Relaxed structures from a DFT study of the reaction GeH3CH3(g) → GeH2CH3* + H* (dissociative adsorption) at neighbouring atoms of two dimers in one row (bare Si and bare Si) on clean Si(001)-2×1

They can include metastable forms and reference structures, such as a clean host or a free molecule. Learned potentials proposed many of the starting structures, and made any amorphous part.

A slab (CGeH38Si112), relaxed in r2SCAN+rVV10 with the first 64 atoms held:
152
Lattice="15.3748 0 0 0 15.3748 0 0 0 27.5" pbc="T T F"
H 1.922 0.789 6
H 5.766 0.789 6
H 9.609 0.789 6
H 13.453 0.789 6
H 1.922 3.055 6
H 5.766 3.055 6
H 9.609 3.055 6
H 13.453 3.055 6
H 1.922 4.633 6
H 5.766 4.633 6
H 9.609 4.633 6
H 13.453 4.633 6
H 1.922 6.899 6
H 5.766 6.899 6
H 9.609 6.899 6
H 13.453 6.899 6
H 1.922 8.476 6
H 5.766 8.476 6
H 9.609 8.476 6
H 13.453 8.476 6
H 1.922 10.742 6
H 5.766 10.742 6
H 9.609 10.742 6
H 13.453 10.742 6
H 1.922 12.32 6
H 5.766 12.32 6
H 9.609 12.32 6
H 13.453 12.32 6
H 1.922 14.586 6
H 5.766 14.586 6
H 9.609 14.586 6
H 13.453 14.586 6
Si 1.922 1.922 6.968
Si 5.766 1.922 6.968
Si 9.609 1.922 6.968
Si 13.453 1.922 6.968
Si 1.922 5.766 6.968
Si 5.766 5.766 6.968
Si 9.609 5.766 6.968
Si 13.453 5.766 6.968
Si 1.922 9.609 6.968
Si 5.766 9.609 6.968
Si 9.609 9.609 6.968
Si 13.453 9.609 6.968
Si 1.922 13.453 6.968
Si 5.766 13.453 6.968
Si 9.609 13.453 6.968
Si 13.453 13.453 6.968
Si 0 1.922 8.327
Si 3.844 1.922 8.327
Si 7.687 1.922 8.327
Si 11.531 1.922 8.327
Si 0 5.766 8.327
Si 3.844 5.766 8.327
Si 7.687 5.766 8.327
Si 11.531 5.766 8.327
Si 0 9.609 8.327
Si 3.844 9.609 8.327
Si 7.687 9.609 8.327
Si 11.531 9.609 8.327
Si 0 13.453 8.327
Si 3.844 13.453 8.327
Si 7.687 13.453 8.327
Si 11.531 13.453 8.327
Si 3.864 -0.001 9.689
Si 7.628 -0.001 9.686
Si 11.543 0.002 9.689
Si 15.31 0.001 9.683
Si 3.899 3.841 9.674
Si 7.665 3.845 9.68
Si 11.589 3.844 9.683
Si 15.356 3.842 9.681
Si 3.861 7.688 9.682
Si 7.631 7.69 9.682
Si 11.552 7.689 9.682
Si 15.312 7.688 9.679
Si 3.91 11.533 9.678
Si 7.682 11.525 9.698
Si 11.591 11.528 9.688
Si 15.362 11.533 9.684
Si 1.891 -0.001 10.941
Si 1.949 3.842 10.937
Si 9.63 3.838 10.941
Si 1.892 7.689 10.936
Si 9.588 7.707 10.942
Si 1.957 11.537 10.938
Si 9.652 11.522 10.976
Si 9.578 15.362 10.955
Si 13.423 0 11.141
Si 5.782 3.83 11.126
Si 13.481 3.838 11.135
Si 5.74 7.695 11.133
Si 13.429 7.694 11.137
Si 5.789 11.542 11.137
Si 13.486 11.541 11.137
Si 5.741 15.366 11.148
Si 9.614 5.777 12.241
Si 1.919 1.922 12.266
Si 9.604 1.923 12.275
Si 1.916 5.765 12.259
Si 1.924 9.612 12.26
Si 9.606 9.587 12.315
Si 1.924 13.454 12.273
Si 9.59 13.451 12.29
Si 5.761 1.92 12.548
Si 5.732 5.756 12.512
Si 13.467 5.763 12.531
Si 5.757 9.619 12.538
Si 13.469 9.62 12.54
Si 13.448 1.922 12.552
Si 5.787 13.45 12.567
Si 13.445 13.458 12.553
Si 7.762 5.793 13.731
Si 0.104 1.815 13.803
Si 7.78 1.792 13.815
Si 3.734 2.029 13.8
Si 11.418 2.024 13.804
Si 3.726 5.656 13.794
Si 11.436 5.661 13.765
Si 0.108 5.873 13.8
Si 0.115 9.508 13.797
Si 7.777 9.649 13.782
Si 3.735 9.723 13.794
Si 11.473 9.765 13.833
Si 3.747 13.346 13.802
Si 11.42 13.353 13.807
Si 7.82 13.482 13.815
Si 0.102 13.562 13.803
Si 0.992 3.843 14.536
Si 8.689 3.807 14.532
Si 2.853 7.693 14.528
Si 0.992 11.537 14.539
Si 2.854 15.371 14.535
Si 10.523 15.368 14.532
Si 10.72 7.72 14.553
Si 8.379 7.701 14.966
Si 8.443 11.545 15.018
Si 10.91 3.858 15.244
Si 8.304 15.341 15.233
Si 0.63 0.001 15.26
Si 3.218 3.845 15.262
Si 0.628 7.691 15.257
Si 3.218 11.532 15.26
Si 10.874 11.557 15.267
H 7.805 11.521 16.369
H 5.218 7.017 16.578
H 5.403 8.786 16.686
Ge 7.6 7.621 17.211
C 5.657 7.834 17.155
H 7.972 6.273 17.83
H 8.239 8.74 18.032
H 5.248 7.814 18.164

A slab (CGeH38Si112), relaxed in r2SCAN+rVV10 with the first 64 atoms held:
152
Lattice="15.3748 0 0 0 15.3748 0 0 0 27.5" pbc="T T F"
H 1.922 0.789 6
H 5.766 0.789 6
H 9.609 0.789 6
H 13.453 0.789 6
H 1.922 3.055 6
H 5.766 3.055 6
H 9.609 3.055 6
H 13.453 3.055 6
H 1.922 4.633 6
H 5.766 4.633 6
H 9.609 4.633 6
H 13.453 4.633 6
H 1.922 6.899 6
H 5.766 6.899 6
H 9.609 6.899 6
H 13.453 6.899 6
H 1.922 8.476 6
H 5.766 8.476 6
H 9.609 8.476 6
H 13.453 8.476 6
H 1.922 10.742 6
H 5.766 10.742 6
H 9.609 10.742 6
H 13.453 10.742 6
H 1.922 12.32 6
H 5.766 12.32 6
H 9.609 12.32 6
H 13.453 12.32 6
H 1.922 14.586 6
H 5.766 14.586 6
H 9.609 14.586 6
H 13.453 14.586 6
Si 1.922 1.922 6.968
Si 5.766 1.922 6.968
Si 9.609 1.922 6.968
Si 13.453 1.922 6.968
Si 1.922 5.766 6.968
Si 5.766 5.766 6.968
Si 9.609 5.766 6.968
Si 13.453 5.766 6.968
Si 1.922 9.609 6.968
Si 5.766 9.609 6.968
Si 9.609 9.609 6.968
Si 13.453 9.609 6.968
Si 1.922 13.453 6.968
Si 5.766 13.453 6.968
Si 9.609 13.453 6.968
Si 13.453 13.453 6.968
Si 0 1.922 8.327
Si 3.844 1.922 8.327
Si 7.687 1.922 8.327
Si 11.531 1.922 8.327
Si 0 5.766 8.327
Si 3.844 5.766 8.327
Si 7.687 5.766 8.327
Si 11.531 5.766 8.327
Si 0 9.609 8.327
Si 3.844 9.609 8.327
Si 7.687 9.609 8.327
Si 11.531 9.609 8.327
Si 0 13.453 8.327
Si 3.844 13.453 8.327
Si 7.687 13.453 8.327
Si 11.531 13.453 8.327
Si 3.864 0 9.684
Si 11.545 0 9.682
Si 15.32 0.003 9.672
Si 3.903 3.842 9.678
Si 7.67 3.841 9.684
Si 11.584 3.844 9.691
Si 15.349 3.843 9.691
Si 3.869 7.686 9.684
Si 7.653 7.698 9.7
Si 11.563 7.69 9.684
Si 15.324 7.684 9.676
Si 3.901 11.532 9.678
Si 7.659 11.53 9.679
Si 11.575 11.528 9.689
Si 15.353 11.528 9.685
Si 7.625 15.372 9.681
Si 1.894 0.003 10.936
Si 9.579 0.009 10.945
Si 1.95 3.844 10.939
Si 1.9 7.684 10.939
Si 1.948 11.53 10.939
Si 9.628 3.86 10.957
Si 9.62 7.717 10.973
Si 9.614 11.528 10.951
Si 13.435 0.015 11.117
Si 5.788 3.837 11.131
Si 5.748 7.685 11.137
Si 13.446 7.667 11.131
Si 5.782 11.53 11.137
Si 13.469 11.516 11.137
Si 5.739 15.372 11.142
Si 13.47 3.849 11.153
Si 1.922 1.922 12.264
Si 9.598 1.928 12.281
Si 1.922 5.764 12.27
Si 9.647 5.785 12.27
Si 1.926 9.607 12.264
Si 9.604 9.647 12.33
Si 1.921 13.455 12.259
Si 9.548 13.453 12.256
Si 5.765 1.92 12.549
Si 5.762 5.757 12.533
Si 5.757 9.605 12.541
Si 13.476 9.585 12.535
Si 5.764 13.451 12.549
Si 13.494 13.464 12.5
Si 13.453 1.916 12.552
Si 13.431 5.764 12.571
Si 11.463 13.446 13.717
Si 0.109 1.813 13.802
Si 7.783 1.801 13.817
Si 3.738 2.03 13.801
Si 11.423 2.006 13.809
Si 3.744 5.655 13.799
Si 7.798 5.815 13.758
Si 11.396 5.76 13.817
Si 0.101 5.87 13.799
Si 11.491 9.424 13.834
Si 0.115 9.482 13.8
Si 7.772 9.572 13.794
Si 3.737 9.714 13.799
Si 3.734 13.351 13.793
Si 7.785 13.509 13.806
Si 0.112 13.568 13.798
Si 2.851 0.004 14.534
Si 10.462 0.009 14.541
Si 0.996 3.845 14.533
Si 8.702 3.814 14.536
Si 2.86 7.682 14.537
Si 0.97 11.525 14.521
Si 10.664 11.447 14.552
Si 8.494 7.683 15.021
Si 8.329 11.529 14.975
Si 10.913 3.862 15.185
Si 10.906 7.617 15.206
Si 3.19 11.536 15.238
Si 0.627 0.002 15.266
Si 3.22 3.844 15.261
Si 0.637 7.675 15.265
Si 8.252 15.342 15.26
H 7.842 7.649 16.364
H 6.177 9.544 17.177
H 5.405 11.136 17.303
Ge 7.94 11.359 17.324
C 6.219 10.513 17.674
H 9.071 10.501 17.898
H 8.015 12.744 17.967
H 6.095 10.368 18.747

A slab (CGeH38Si112), relaxed in r2SCAN+rVV10 with the first 64 atoms held:
152
Lattice="15.3748 0 0 0 15.3748 0 0 0 27.5" pbc="T T F"
H 1.922 0.789 6
H 5.766 0.789 6
H 9.609 0.789 6
H 13.453 0.789 6
H 1.922 3.055 6
H 5.766 3.055 6
H 9.609 3.055 6
H 13.453 3.055 6
H 1.922 4.633 6
H 5.766 4.633 6
H 9.609 4.633 6
H 13.453 4.633 6
H 1.922 6.899 6
H 5.766 6.899 6
H 9.609 6.899 6
H 13.453 6.899 6
H 1.922 8.476 6
H 5.766 8.476 6
H 9.609 8.476 6
H 13.453 8.476 6
H 1.922 10.742 6
H 5.766 10.742 6
H 9.609 10.742 6
H 13.453 10.742 6
H 1.922 12.32 6
H 5.766 12.32 6
H 9.609 12.32 6
H 13.453 12.32 6
H 1.922 14.586 6
H 5.766 14.586 6
H 9.609 14.586 6
H 13.453 14.586 6
Si 1.922 1.922 6.968
Si 5.766 1.922 6.968
Si 9.609 1.922 6.968
Si 13.453 1.922 6.968
Si 1.922 5.766 6.968
Si 5.766 5.766 6.968
Si 9.609 5.766 6.968
Si 13.453 5.766 6.968
Si 1.922 9.609 6.968
Si 5.766 9.609 6.968
Si 9.609 9.609 6.968
Si 13.453 9.609 6.968
Si 1.922 13.453 6.968
Si 5.766 13.453 6.968
Si 9.609 13.453 6.968
Si 13.453 13.453 6.968
Si 0 1.922 8.327
Si 3.844 1.922 8.327
Si 7.687 1.922 8.327
Si 11.531 1.922 8.327
Si 0 5.766 8.327
Si 3.844 5.766 8.327
Si 7.687 5.766 8.327
Si 11.531 5.766 8.327
Si 0 9.609 8.327
Si 3.844 9.609 8.327
Si 7.687 9.609 8.327
Si 11.531 9.609 8.327
Si 0 13.453 8.327
Si 3.844 13.453 8.327
Si 7.687 13.453 8.327
Si 11.531 13.453 8.327
Si 3.866 0 9.687
Si 7.627 -0.001 9.685
Si 11.541 0.001 9.686
Si 15.315 0.003 9.676
Si 3.902 3.841 9.678
Si 7.67 3.843 9.684
Si 11.585 3.845 9.688
Si 15.353 3.843 9.687
Si 3.867 7.687 9.684
Si 7.641 7.69 9.688
Si 11.556 7.687 9.681
Si 15.319 7.686 9.677
Si 3.905 11.533 9.679
Si 7.667 11.531 9.686
Si 11.579 11.529 9.688
Si 15.357 11.531 9.684
Si 1.892 0.003 10.936
Si 1.951 3.844 10.939
Si 1.897 7.687 10.938
Si 1.952 11.532 10.939
Si 9.63 3.849 10.955
Si 9.601 7.7 10.951
Si 9.626 11.524 10.959
Si 9.578 15.369 10.956
Si 13.428 0.012 11.125
Si 5.787 3.834 11.13
Si 13.476 3.845 11.145
Si 5.747 7.69 11.138
Si 13.436 7.678 11.131
Si 5.786 11.537 11.138
Si 13.475 11.53 11.133
Si 5.742 15.37 11.148
Si 1.921 1.922 12.266
Si 9.603 1.923 12.28
Si 1.922 5.766 12.266
Si 9.639 5.779 12.267
Si 1.926 9.609 12.265
Si 9.608 9.608 12.29
Si 9.566 13.444 12.278
Si 1.92 13.457 12.262
Si 5.752 5.755 12.527
Si 5.763 9.615 12.542
Si 13.472 9.601 12.528
Si 13.472 13.466 12.519
Si 5.766 1.921 12.553
Si 13.451 1.921 12.552
Si 13.45 5.765 12.553
Si 5.778 13.451 12.563
Si 11.443 13.431 13.75
Si 0.106 1.815 13.802
Si 7.787 1.802 13.822
Si 3.736 2.032 13.803
Si 11.424 2.027 13.811
Si 3.737 5.656 13.8
Si 11.42 5.696 13.799
Si 7.786 5.794 13.753
Si 0.106 5.873 13.799
Si 0.109 9.491 13.795
Si 7.794 9.615 13.779
Si 11.453 9.6 13.772
Si 3.74 9.72 13.8
Si 3.737 13.355 13.793
Si 7.804 13.498 13.826
Si 0.105 13.573 13.795
Si 2.849 0.004 14.536
Si 10.494 0.025 14.544
Si 0.991 3.845 14.534
Si 8.718 3.807 14.539
Si 2.859 7.689 14.534
Si 0.966 11.533 14.518
Si 10.822 7.665 14.919
Si 10.767 11.527 14.913
Si 8.432 7.692 14.99
Si 8.374 11.536 15.018
Si 10.932 3.857 15.237
Si 3.183 11.541 15.233
Si 0.625 0.003 15.266
Si 3.215 3.845 15.263
Si 0.635 7.684 15.261
Si 8.281 15.349 15.255
H 7.896 7.656 16.381
H 6.041 9.505 17.078
H 5.272 11.093 17.251
Ge 7.807 11.314 17.325
C 6.079 10.456 17.611
H 8.91 10.446 17.943
H 7.852 12.682 18.006
H 5.938 10.271 18.676
